Relaxed crystal structures

ZrGeTe4 (Cmc21), relaxed in vdW-DF3-opt2:
{"group": "Cmc2_1", "cell": {"a": 3.992, "b": 15.981, "c": 11.037}, "sites": [["Zr", "4a", 0, 0.151, 0], ["Ge", "4a", 0, 0.272, 0.1893], ["Te", "4a", 0, 0.1171, 0.727], ["Te", "4a", 0, 0.2208, 0.4254], ["Te", "4a", 0, 0.3996, 0.689], ["Te", "4a", 0, 0.4852, 0.4693]]}

HfGeTe4 (Cmc21), relaxed in vdW-DF3-opt2:
{"group": "Cmc2_1", "cell": {"a": 3.986, "b": 15.93, "c": 10.995}, "sites": [["Hf", "4a", 0, 0.151, 0], ["Ge", "4a", 0, 0.272, 0.1877], ["Te", "4a", 0, 0.1171, 0.7281], ["Te", "4a", 0, 0.2222, 0.4259], ["Te", "4a", 0, 0.3985, 0.69], ["Te", "4a", 0, 0.4846, 0.4694]]}

ZrSnTe4 (Cmc21), relaxed in vdW-DF3-opt2:
{"group": "Cmc2_1", "cell": {"a": 4.054, "b": 16.217, "c": 11.441}, "sites": [["Zr", "4a", 0, 0.1478, 0], ["Sn", "4a", 0, 0.2758, 0.1887], ["Te", "4a", 0, 0.1061, 0.738], ["Te", "4a", 0, 0.2246, 0.4324], ["Te", "4a", 0, 0.4008, 0.6833], ["Te", "4a", 0, 0.486, 0.4726]]}

ZrSiTe4 (Cmc21), relaxed in vdW-DF3-opt2:
{"group": "Cmc2_1", "cell": {"a": 3.959, "b": 15.869, "c": 10.928}, "sites": [["Zr", "4a", 0, 0.1523, 0], ["Si", "4a", 0, 0.2692, 0.1902], ["Te", "4a", 0, 0.1224, 0.722], ["Te", "4a", 0, 0.2186, 0.4204], ["Te", "4a", 0, 0.3989, 0.6897], ["Te", "4a", 0, 0.4849, 0.4673]]}

TiGeTe4 (Cmc21), relaxed in vdW-DF3-opt2:
{"group": "Cmc2_1", "cell": {"a": 3.893, "b": 15.768, "c": 10.837}, "sites": [["Ti", "4a", 0, 0.1518, 0], ["Ge", "4a", 0, 0.2699, 0.1815], ["Te", "4a", 0, 0.1168, 0.7286], ["Te", "4a", 0, 0.225, 0.4257], ["Te", "4a", 0, 0.396, 0.6881], ["Te", "4a", 0, 0.48, 0.4657]]}
